Relaxed structures: Fm-3m Al(111) on P-62m Pd2Ge(10-10)

17 cells of Al(111) on 5 of Pd2Ge(10-10), with [2-31] along [1-213]; the film is strained by +1.1% and −1.3% in the plane and +0.3% along its normal. The learned potential PET-MAD placed the film on the substrate, for up to three pairs of terminations. DFT then relaxed up to 6 Å on each side of the interface, with the rest of the substrate held and the rest of the film rigid, and the same atoms of each slab alone.

The interface (Al102Ge30Pd60), relaxed in r2SCAN+rVV10:
192
Lattice="3.4846 6.6682 0 -13.9385 6.6682 0 0 0 38.4" pbc="T T F"
Ge 0 0.129 7.483
Ge -10.454 6.798 7.483
Ge -6.969 6.798 7.483
Ge -3.484 6.798 7.483
Ge 0 6.798 7.483
Pd -8.712 5.047 7.575
Pd -5.228 5.047 7.575
Pd -1.743 5.047 7.575
Pd 1.742 5.047 7.575
Pd -8.712 11.715 7.575
Pd -3.484 2.725 7.827
Pd 0 2.725 7.827
Pd -10.454 9.393 7.827
Pd -6.969 9.393 7.827
Pd -3.484 9.393 7.827
Pd -1.743 0.9 9.052
Pd -12.197 7.568 9.052
Pd -8.713 7.569 9.052
Pd -5.228 7.568 9.052
Pd -1.743 7.569 9.052
Ge -5.227 3.393 9.438
Ge -1.743 3.393 9.438
Ge 1.742 3.393 9.438
Ge -8.712 10.061 9.438
Ge -5.227 10.061 9.438
Pd -10.455 5.433 9.832
Pd -6.97 5.433 9.832
Pd -3.485 5.433 9.832
Pd -0.001 5.433 9.832
Pd -10.455 12.101 9.832
Pd -3.486 1.993 11.042
Pd -0.001 1.993 11.042
Pd -10.455 8.662 11.042
Pd -6.97 8.662 11.042
Pd -3.486 8.662 11.042
Ge -12.197 6.673 11.367
Ge -8.712 6.673 11.367
Ge -5.228 6.673 11.367
Ge -1.743 6.673 11.367
Ge 1.742 6.673 11.367
Pd -8.712 4.216 11.746
Pd -5.228 4.216 11.746
Pd -1.743 4.216 11.746
Pd 1.742 4.216 11.746
Pd -8.712 10.884 11.746
Pd -1.693 1.555 13.255
Ge -6.952 3.33 13.33
Ge -3.503 3.283 13.28
Ge -0.003 3.353 13.338
Pd -10.475 5.932 13.321
Pd -6.939 5.905 13.319
Pd -3.505 5.897 13.318
Pd -0.013 5.926 13.347
Pd -12.255 8.197 13.305
Pd -8.695 8.216 13.262
Pd -5.217 8.21 13.309
Pd -1.793 8.185 13.275
Ge -10.468 9.96 13.303
Ge -6.971 9.987 13.303
Pd -10.438 12.547 13.294
Pd -1.803 4.132 14.91
Pd -8.738 4.182 14.877
Pd 1.733 4.175 14.92
Pd -8.703 10.826 14.904
Pd -5.17 4.183 14.952
Ge -8.684 6.601 15.1
Ge 1.825 6.601 15.082
Ge -12.231 6.587 15.223
Ge -5.211 6.618 15.206
Ge -1.816 6.55 15.196
Pd -3.505 1.762 15.41
Pd -10.473 8.515 15.478
Pd -0.026 1.913 15.641
Pd -7.001 8.566 15.579
Pd -3.43 8.59 15.578
Ge -2.073 2.883 17.084
Pd -6.968 5.145 17.121
Ge -8.915 9.675 17.131
Ge -5.213 9.893 17.098
Pd -10.354 11.814 17.114
Ge -5.259 3.197 17.204
Ge -12.126 9.904 17.164
Pd -0.3 4.688 17.32
Pd -3.38 5.111 17.304
Pd -7.153 11.532 17.333
Pd 1.523 7.017 17.46
Pd -8.845 7.162 17.462
Pd -1.49 7.334 17.518
Pd -5.196 7.432 17.528
Pd -12.059 7.405 17.564
Al -0.192 0.217 19.198
Al -8.896 5.213 19.177
Al -6.985 7.162 19.246
Al 1.197 5.014 19.275
Al -1.576 5.648 19.346
Al -0.893 2.956 19.423
Al -3.601 3.713 19.424
Al -6.31 4.411 19.431
Al -7.475 9.984 19.416
Al -10.174 10.765 19.413
Al -11.542 5.997 19.482
Al -4.198 6.367 19.467
Al 0.38 7.706 19.476
Al -9.63 8.092 19.538
Al -4.9 9.06 19.544
Al -2.227 8.451 19.559
Al -12.242 8.87 19.588
Al 2.636 5.308 21.641
Al -7.435 5.673 21.625
Al -1.448 1.358 21.702
Al 0.587 3.35 21.748
Al -2.065 4.11 21.68
Al -4.763 4.875 21.712
Al -0.026 6.062 21.668
Al -10.064 6.45 21.716
Al -2.696 6.835 21.744
Al -12.745 7.228 21.749
Al -8.002 8.409 21.707
Al -5.971 10.39 21.7
Al -8.631 11.153 21.704
Al -4.124 2.157 21.757
Al -5.379 7.599 21.761
Al -10.676 9.224 21.773
Al -3.326 9.597 21.761
Al 0.103 1.766 24.027
Al -2.562 2.55 24.027
Al -5.227 3.335 24.027
Al -7.892 4.119 24.027
Al -0.512 4.512 24.027
Al -3.177 5.296 24.027
Al -5.842 6.081 24.027
Al 1.537 6.473 24.027
Al -8.507 6.865 24.027
Al -1.127 7.257 24.027
Al -11.171 7.65 24.027
Al -3.792 8.042 24.027
Al -6.457 8.826 24.027
Al -9.121 9.611 24.027
Al -11.786 10.395 24.027
Al -7.072 11.572 24.027
Al -9.736 12.357 24.027
Al -0.376 0.197 26.33
Al -0.991 2.943 26.33
Al -3.655 3.727 26.33
Al -6.32 4.512 26.33
Al 1.059 4.904 26.33
Al -8.985 5.296 26.33
Al -1.605 5.688 26.33
Al -11.65 6.081 26.33
Al -4.27 6.473 26.33
Al -6.935 7.257 26.33
Al 0.444 7.65 26.33
Al -9.6 8.042 26.33
Al -2.22 8.434 26.33
Al -12.264 8.826 26.33
Al -4.885 9.219 26.33
Al -7.55 10.003 26.33
Al -10.215 10.788 26.33
Al -1.472 1.391 28.627
Al -4.137 2.176 28.627
Al 0.578 3.352 28.627
Al -2.087 4.137 28.627
Al -4.752 4.921 28.627
Al 2.627 5.314 28.627
Al -7.417 5.706 28.627
Al -0.037 6.098 28.627
Al -10.081 6.49 28.627
Al -2.702 6.883 28.627
Al -12.746 7.275 28.627
Al -5.367 7.667 28.627
Al -8.032 8.452 28.627
Al -10.696 9.236 28.627
Al -3.317 9.628 28.627
Al -5.982 10.413 28.627
Al -8.646 11.197 28.627
Al 0.103 1.793 30.948
Al -2.562 2.578 30.948
Al -5.227 3.362 30.948
Al -7.891 4.147 30.948
Al -0.512 4.539 30.948
Al -3.177 5.324 30.948
Al -5.841 6.108 30.948
Al 1.538 6.5 30.948
Al -8.506 6.893 30.948
Al -1.127 7.285 30.948
Al -11.171 7.677 30.948
Al -3.792 8.069 30.948
Al -6.457 8.854 30.948
Al -9.121 9.639 30.948
Al -11.786 10.423 30.948
Al -7.071 11.6 30.948
Al -9.736 12.384 30.948

The strained slab of Fm-3m Al(111) alone (Al102), relaxed in r2SCAN+rVV10:
102
Lattice="3.4846 6.6682 0 -13.9385 6.6682 0 0 0 25.6" pbc="T T F"
Al -1.017 2.89 7.031
Al -3.682 3.675 7.031
Al -6.347 4.459 7.031
Al 1.033 4.851 7.031
Al -9.011 5.244 7.031
Al -1.632 5.636 7.031
Al -11.676 6.028 7.031
Al -4.297 6.42 7.031
Al 3.083 6.813 7.031
Al -6.962 7.205 7.031
Al 0.418 7.597 7.031
Al -9.626 7.989 7.031
Al -2.247 8.382 7.031
Al -12.291 8.774 7.031
Al -4.912 9.166 7.031
Al -7.576 9.951 7.031
Al -10.241 10.735 7.031
Al -1.491 1.332 9.351
Al -4.156 2.116 9.351
Al 0.558 3.293 9.351
Al -2.106 4.078 9.351
Al -4.771 4.862 9.351
Al 2.608 5.254 9.351
Al -7.436 5.647 9.351
Al -0.056 6.039 9.351
Al -10.1 6.431 9.351
Al -2.721 6.823 9.351
Al -12.765 7.216 9.351
Al -5.386 7.608 9.351
Al -8.051 8.392 9.351
Al -10.715 9.177 9.351
Al -3.336 9.569 9.351
Al -6.001 10.354 9.351
Al -8.665 11.138 9.351
Al 0.077 1.742 11.648
Al -2.588 2.527 11.648
Al -5.253 3.311 11.648
Al -7.918 4.096 11.648
Al -0.538 4.488 11.648
Al -3.203 5.273 11.648
Al -5.868 6.057 11.648
Al 1.512 6.449 11.648
Al -8.532 6.842 11.648
Al -1.153 7.234 11.648
Al -11.197 7.626 11.648
Al -3.818 8.018 11.648
Al -6.483 8.803 11.648
Al -9.147 9.587 11.648
Al -11.812 10.372 11.648
Al -7.098 11.549 11.648
Al -9.762 12.333 11.648
Al -1.017 2.919 13.951
Al -3.681 3.704 13.951
Al -6.346 4.488 13.951
Al 1.033 4.88 13.951
Al -9.011 5.273 13.951
Al -1.631 5.665 13.951
Al -11.675 6.057 13.951
Al -4.296 6.449 13.951
Al 3.083 6.842 13.951
Al -6.961 7.234 13.951
Al 0.418 7.626 13.951
Al -9.626 8.018 13.951
Al -2.246 8.411 13.951
Al -12.29 8.803 13.951
Al -4.911 9.195 13.951
Al -7.576 9.98 13.951
Al -10.241 10.764 13.951
Al -1.498 1.368 16.249
Al -4.163 2.152 16.249
Al 0.552 3.329 16.249
Al -2.113 4.114 16.249
Al -4.778 4.898 16.249
Al 2.601 5.29 16.249
Al -7.443 5.683 16.249
Al -0.063 6.075 16.249
Al -10.107 6.467 16.249
Al -2.728 6.859 16.249
Al -12.772 7.252 16.249
Al -5.393 7.644 16.249
Al -8.057 8.428 16.249
Al -10.722 9.213 16.249
Al -3.343 9.605 16.249
Al -6.008 10.39 16.249
Al -8.672 11.174 16.249
Al 0.077 1.77 18.569
Al -2.588 2.555 18.569
Al -5.253 3.339 18.569
Al -7.917 4.124 18.569
Al -0.538 4.516 18.569
Al -3.203 5.3 18.569
Al -5.867 6.085 18.569
Al 1.512 6.477 18.569
Al -8.532 6.869 18.569
Al -1.153 7.262 18.569
Al -11.197 7.654 18.569
Al -3.818 8.046 18.569
Al -6.482 8.831 18.569
Al -9.147 9.615 18.569
Al -11.812 10.4 18.569
Al -7.097 11.576 18.569
Al -9.762 12.361 18.569

The interface (Al102Ge30Pd60), relaxed in r2SCAN+rVV10:
192
Lattice="3.4846 6.6682 0 -13.9385 6.6682 0 0 0 38.4" pbc="T T F"
Pd -3.489 1.723 7.481
Pd -0.004 1.723 7.481
Pd -10.458 8.391 7.481
Pd -6.974 8.391 7.481
Pd -3.489 8.391 7.481
Ge -12.199 6.642 7.673
Ge -8.714 6.642 7.673
Ge -5.23 6.642 7.673
Ge -1.745 6.642 7.673
Ge 1.74 6.642 7.673
Pd -8.715 4.176 7.932
Pd -5.23 4.176 7.932
Pd -1.746 4.176 7.932
Pd 1.739 4.176 7.932
Pd -8.715 10.845 7.932
Ge -6.972 3.365 9.47
Ge -3.487 3.365 9.47
Ge -0.003 3.364 9.47
Pd -10.456 5.938 9.495
Pd -6.971 5.938 9.495
Pd -3.487 5.938 9.495
Pd -0.002 5.938 9.495
Ge -10.457 10.033 9.47
Ge -6.972 10.033 9.47
Pd -10.456 12.606 9.495
Pd -1.746 1.589 9.643
Pd -12.2 8.257 9.643
Pd -8.715 8.257 9.643
Pd -5.23 8.257 9.643
Pd -1.746 8.257 9.643
Pd -8.714 4.229 11.061
Pd -5.23 4.229 11.061
Pd -1.745 4.229 11.061
Pd 1.74 4.229 11.061
Pd -8.714 10.897 11.061
Ge -12.194 6.655 11.476
Ge -8.709 6.655 11.476
Ge -5.225 6.655 11.476
Ge -1.74 6.655 11.476
Ge 1.745 6.655 11.476
Pd -3.485 2.068 11.847
Pd -0.001 2.068 11.847
Pd -10.455 8.736 11.847
Pd -6.97 8.736 11.847
Pd -3.485 8.736 11.847
Pd -10.451 5.41 12.99
Pd -6.99 5.38 13.022
Pd -3.442 5.428 13.007
Pd -0.029 5.424 12.981
Pd -10.457 12.039 13
Ge -12.219 9.953 13.325
Ge -5.218 3.344 13.357
Ge -1.748 3.352 13.369
Ge -8.694 9.995 13.357
Ge -5.239 9.982 13.357
Pd -1.769 0.885 13.753
Pd -12.193 7.535 13.801
Pd -5.224 7.549 13.796
Pd -8.725 7.56 13.78
Pd -1.694 7.607 13.819
Pd 1.67 4.827 15.178
Pd -5.169 4.934 15.205
Pd -8.668 11.565 15.238
Pd -0.079 2.511 15.285
Pd -8.789 4.857 15.257
Pd -1.68 4.94 15.281
Ge -7.009 6.622 15.336
Ge 3.426 6.585 15.28
Pd -10.446 9.235 15.344
Pd -6.982 9.175 15.341
Pd -3.365 2.586 15.393
Ge -10.427 6.728 15.39
Ge 0.063 6.744 15.421
Ge -3.429 6.751 15.361
Pd -3.498 9.258 15.373
Ge 1.562 3.114 17.068
Ge -5.158 3.324 17.056
Pd -12.351 7.309 17.085
Pd -5.316 7.371 17.141
Ge -8.674 9.943 17.108
Ge -1.691 3.371 17.235
Ge -5.375 9.878 17.196
Pd -1.456 0.813 17.286
Pd -8.614 7.436 17.263
Pd -1.646 7.529 17.268
Pd -7.014 4.987 17.439
Pd -10.604 11.557 17.432
Pd -10.487 5.24 17.54
Pd 0.161 5.236 17.506
Pd -3.488 5.271 17.479
Al -10.672 7.097 19.241
Al -3.36 7.285 19.203
Al 0.575 1.129 19.312
Al -5.329 5.367 19.289
Al 2.004 5.842 19.337
Al -9.063 11.727 19.347
Al -8.053 6.145 19.401
Al -5.944 8.14 19.428
Al -11.165 9.813 19.434
Al -2.067 1.855 19.492
Al -4.748 2.476 19.478
Al 0.028 3.797 19.529
Al -0.683 6.522 19.454
Al -8.608 8.852 19.493
Al -3.832 10.088 19.463
Al -2.68 4.47 19.611
Al -6.525 10.761 19.612
Al -10.326 12.858 21.644
Al -0.487 2.233 21.738
Al -5.805 3.809 21.689
Al 1.6 4.222 21.693
Al -8.456 4.601 21.728
Al -11.156 5.407 21.722
Al -3.81 5.784 21.701
Al -6.443 6.554 21.673
Al 0.942 6.947 21.718
Al -9.118 7.334 21.711
Al -1.761 7.7 21.724
Al -11.771 8.13 21.669
Al -4.39 8.499 21.693
Al -9.689 10.114 21.72
Al -3.183 2.999 21.785
Al -1.108 4.981 21.755
Al -7.052 9.276 21.781
Al -0.977 0.686 24.024
Al 1.073 2.647 24.024
Al -1.592 3.432 24.024
Al -4.256 4.216 24.024
Al -6.921 5.001 24.024
Al 0.458 5.393 24.024
Al -9.586 5.785 24.024
Al -2.206 6.178 24.024
Al -12.25 6.57 24.024
Al -4.871 6.962 24.024
Al -7.536 7.747 24.024
Al -0.157 8.139 24.024
Al -10.201 8.531 24.024
Al -2.821 8.923 24.024
Al -5.486 9.708 24.024
Al -8.151 10.492 24.024
Al -10.816 11.277 24.024
Al -2.07 1.863 26.327
Al -4.735 2.647 26.327
Al -0.02 3.824 26.327
Al -2.685 4.609 26.327
Al -5.349 5.393 26.327
Al 2.03 5.785 26.327
Al -8.014 6.178 26.327
Al -0.635 6.57 26.327
Al -10.679 6.962 26.327
Al -3.3 7.354 26.327
Al -13.344 7.747 26.327
Al -5.964 8.139 26.327
Al -8.629 8.923 26.327
Al -11.294 9.708 26.327
Al -3.915 10.1 26.327
Al -6.579 10.885 26.327
Al -9.244 11.669 26.327
Al -0.502 2.273 28.625
Al -3.166 3.057 28.625
Al -5.831 3.842 28.625
Al 1.548 4.234 28.625
Al -8.496 4.626 28.625
Al -1.117 5.019 28.625
Al -11.161 5.411 28.625
Al -3.781 5.803 28.625
Al -6.446 6.587 28.625
Al 0.933 6.98 28.625
Al -9.111 7.372 28.625
Al -1.732 7.764 28.625
Al -11.775 8.156 28.625
Al -4.396 8.549 28.625
Al -7.061 9.333 28.625
Al -9.726 10.118 28.625
Al -10.341 12.863 28.625
Al -0.976 0.714 30.945
Al 1.073 2.675 30.945
Al -1.591 3.459 30.945
Al -4.256 4.244 30.945
Al -6.921 5.029 30.945
Al 0.458 5.421 30.945
Al -9.585 5.813 30.945
Al -2.206 6.205 30.945
Al -12.25 6.597 30.945
Al -4.871 6.99 30.945
Al -7.536 7.774 30.945
Al -0.156 8.166 30.945
Al -10.2 8.559 30.945
Al -2.821 8.951 30.945
Al -5.486 9.736 30.945
Al -8.151 10.52 30.945
Al -10.815 11.304 30.945

The interface (Al102Ge30Pd60), relaxed in r2SCAN+rVV10:
192
Lattice="3.4846 6.6682 0 -13.9385 6.6682 0 0 0 38.4" pbc="T T F"
Pd -1.746 0.9 7.379
Pd -12.2 7.569 7.379
Pd -8.715 7.569 7.379
Pd -5.231 7.569 7.379
Pd -1.746 7.568 7.379
Ge -5.229 3.347 7.749
Ge -1.744 3.347 7.749
Ge 1.74 3.347 7.749
Ge -8.714 10.015 7.749
Ge -5.229 10.015 7.749
Pd -10.459 5.309 8.127
Pd -6.974 5.309 8.127
Pd -3.489 5.309 8.127
Pd -0.005 5.309 8.127
Pd -10.459 11.977 8.127
Pd -3.486 2.091 9.275
Pd -0.001 2.091 9.275
Pd -10.455 8.759 9.275
Pd -6.97 8.759 9.275
Pd -3.486 8.759 9.275
Ge -12.199 6.678 9.583
Ge -8.714 6.678 9.583
Ge -5.229 6.678 9.583
Ge -1.745 6.678 9.583
Ge 1.74 6.678 9.583
Pd -8.714 4.237 10.066
Pd -5.229 4.237 10.066
Pd -1.744 4.237 10.066
Pd 1.74 4.237 10.066
Pd -8.714 10.905 10.066
Pd -1.744 1.548 11.526
Pd -12.198 8.216 11.526
Pd -8.713 8.216 11.526
Pd -5.228 8.216 11.526
Pd -1.744 8.216 11.526
Ge -3.485 3.329 11.567
Ge -0.001 3.329 11.567
Pd -10.455 5.981 11.576
Pd -6.97 5.981 11.576
Pd -3.485 5.981 11.576
Pd -0.001 5.981 11.576
Ge -10.455 9.997 11.567
Ge -6.97 9.997 11.567
Ge -3.485 9.997 11.567
Pd -10.455 12.649 11.576
Pd -8.702 4.231 13.109
Pd -5.232 4.247 13.109
Pd -1.726 4.214 13.127
Pd 1.717 4.214 13.119
Pd -8.71 10.902 13.127
Ge -8.703 6.658 13.442
Ge -1.721 6.653 13.424
Ge 1.72 6.643 13.457
Ge -12.191 6.67 13.468
Ge -5.23 6.681 13.466
Pd -3.468 2.019 13.751
Pd -0.031 1.96 13.841
Pd -10.455 8.681 13.818
Pd -6.96 8.677 13.781
Pd -3.478 8.688 13.83
Pd -3.449 5.433 15.05
Pd -10.416 5.341 15.117
Pd -10.483 11.912 15.116
Pd -6.957 5.206 15.175
Pd -0.045 5.162 15.217
Ge -1.835 3.288 15.439
Ge 1.703 3.27 15.398
Ge -5.068 3.407 15.405
Ge -8.632 10.04 15.438
Ge -5.291 9.993 15.397
Pd -8.669 7.578 15.712
Pd -1.616 7.583 15.678
Pd -12.17 7.528 15.791
Pd 1.583 7.505 15.761
Pd -5.261 7.579 15.774
Ge 3.414 6.602 17.2
Ge -3.339 6.906 17.242
Pd -3.342 9.428 17.229
Ge -7.002 6.599 17.281
Pd -10.347 9.312 17.348
Pd -0.133 2.453 17.408
Ge -0.067 6.523 17.402
Ge -10.329 6.761 17.35
Pd -3.698 2.483 17.513
Pd 1.734 4.697 17.477
Pd -8.755 4.757 17.491
Pd -1.948 4.759 17.498
Pd -5.016 5.041 17.465
Pd -7.031 9.159 17.494
Pd -8.625 11.618 17.477
Al -12.326 9.326 19.269
Al -5.041 9.546 19.296
Al -10.356 11.229 19.335
Al -6.595 4.837 19.39
Al -2.324 8.787 19.412
Al -1.11 3.424 19.512
Al -3.767 4.111 19.463
Al -7.677 10.455 19.529
Al -0.471 0.799 19.599
Al -1.775 6.118 19.621
Al -11.86 6.504 19.576
Al -4.513 6.795 19.578
Al -7.07 7.723 19.641
Al 0.322 8.053 19.648
Al -9.751 8.431 19.575
Al 0.952 5.434 19.684
Al -9.144 5.794 19.68
Al -5.352 3.733 21.736
Al 0.014 2.224 21.83
Al -2.673 2.981 21.83
Al 2.07 4.128 21.77
Al -8.004 4.506 21.786
Al -0.625 4.935 21.836
Al -10.7 5.321 21.825
Al -3.331 5.699 21.805
Al -5.991 6.468 21.837
Al -1.259 7.685 21.85
Al -11.301 8.086 21.809
Al -3.913 8.466 21.77
Al -6.561 9.259 21.832
Al -9.238 10.035 21.783
Al -9.877 12.77 21.794
Al 1.44 6.912 21.883
Al -8.635 7.302 21.879
Al -1.583 1.781 24.125
Al -4.247 2.565 24.125
Al -6.912 3.35 24.125
Al 0.467 3.742 24.125
Al -2.197 4.526 24.125
Al -4.862 5.311 24.125
Al 2.517 5.703 24.125
Al -7.527 6.095 24.125
Al -0.148 6.488 24.125
Al -10.192 6.88 24.125
Al -2.812 7.272 24.125
Al -12.856 7.664 24.125
Al -5.477 8.057 24.125
Al -8.142 8.841 24.125
Al -10.807 9.626 24.125
Al -6.092 10.802 24.125
Al -8.757 11.587 24.125
Al -0.489 0.604 26.427
Al -1.104 3.35 26.427
Al -3.769 4.134 26.427
Al -6.434 4.919 26.427
Al 0.946 5.311 26.427
Al -9.098 5.703 26.427
Al -1.719 6.095 26.427
Al -11.763 6.488 26.427
Al -4.384 6.88 26.427
Al -7.049 7.664 26.427
Al 0.331 8.057 26.427
Al -9.713 8.449 26.427
Al -2.334 8.841 26.427
Al -12.378 9.233 26.427
Al -4.999 9.626 26.427
Al -7.664 10.41 26.427
Al -10.328 11.195 26.427
Al -0.008 2.155 28.725
Al -2.672 2.94 28.725
Al -5.337 3.724 28.725
Al 2.042 4.117 28.725
Al -8.002 4.509 28.725
Al -0.623 4.901 28.725
Al -10.667 5.293 28.725
Al -3.287 5.685 28.725
Al -5.952 6.47 28.725
Al 1.427 6.862 28.725
Al -8.617 7.254 28.725
Al -1.237 7.647 28.725
Al -11.281 8.039 28.725
Al -3.902 8.431 28.725
Al -6.567 9.216 28.725
Al -9.232 10 28.725
Al -9.847 12.746 28.725
Al -1.583 1.753 31.045
Al -4.247 2.538 31.045
Al -6.912 3.322 31.045
Al 0.467 3.714 31.045
Al -2.198 4.499 31.045
Al -4.862 5.283 31.045
Al 2.517 5.675 31.045
Al -7.527 6.068 31.045
Al -0.148 6.46 31.045
Al -10.192 6.852 31.045
Al -2.813 7.244 31.045
Al -12.857 7.637 31.045
Al -5.477 8.029 31.045
Al -8.142 8.813 31.045
Al -10.807 9.598 31.045
Al -6.092 10.775 31.045
Al -8.757 11.559 31.045
